Tetragonal CaZnBiSb from first principles

This crystal was derived from SrZnBiSb (I4/mmm; itself a constructed crystal) by replacing Sr by Ca.

Method
Structure relaxed by r2SCAN in our DFT code. Relaxed separately: PBEsol (our DFT code) and the machine-learned potential PET-OMat-S.

Computing times, on virtual CPUs of a shared AMD EPYC server
Method | k-points | One run
r2SCAN (our DFT code) | 9×9×9 | 2.2 min on 1 CPU
PBEsol (our DFT code) | 9×9×9 | 68 s on 1 CPU
r2SCAN+SOC (our DFT code) | 9×9×9 | 1.7 min on 4 CPUs
r2SCAN-L (VASP) | 9×9×9 | not given
HSE06 (our DFT code) | 9×9×9 | 39 s on 16 CPUs
PET-OMat-S | n/a | under 1 s on 1 CPU
One run is the wall time to compute the 8-atom cell from scratch, at fixed geometry with those k-points, plus any analysis of its bands, orbitals and charges, which differs between methods.

The density of states is a broadened average over interpolated bands, and can be 20% or more from the value at the Fermi level itself.

Structure
data_CaZnBiSb
_symmetry_space_group_name_H-M 'I4/mmm'
_symmetry_Int_Tables_number 139
_cell_length_a 4.426
_cell_length_b 4.426
_cell_length_c 22.004
_cell_angle_alpha 90
_cell_angle_beta 90
_cell_angle_gamma 90
loop_
_atom_site_label
_atom_site_fract_x
_atom_site_fract_y
_atom_site_fract_z
Zn1 0 0.5 0.25
Ca1 0 0 0.1186
Sb1 0 0 0.3264
Bi1 0 0.5 0

Properties
Formation energy (eV/atom): r2SCAN gives −0.540, PBEsol gives −0.475, PET-OMat-S gives −0.439
Volume per atom (Å³): r2SCAN gives 26.94, PBEsol gives 25.53, PET-OMat-S gives 26.95
Bulk modulus (GPa): r2SCAN gives 42, PBEsol gives 43, PET-OMat-S gives 41
Density of states at E_F (states/eV per atom): r2SCAN gives 0.12, PBEsol gives 0.21
Shear modulus (GPa): r2SCAN gives 21, PBEsol gives 20, PET-OMat-S gives 17
Debye temperature from elasticity (K): r2SCAN gives 194, PBEsol gives 190, PET-OMat-S gives 176

It has no band gap in r2SCAN. It has none in HSE06 either.

Stability
At 0 K, PBEsol finds no imaginary vibration at the zone centre, though PET-OMat-S finds it unstable, with imaginary vibration in a supercell of 32 atoms (down to 31i cm⁻¹).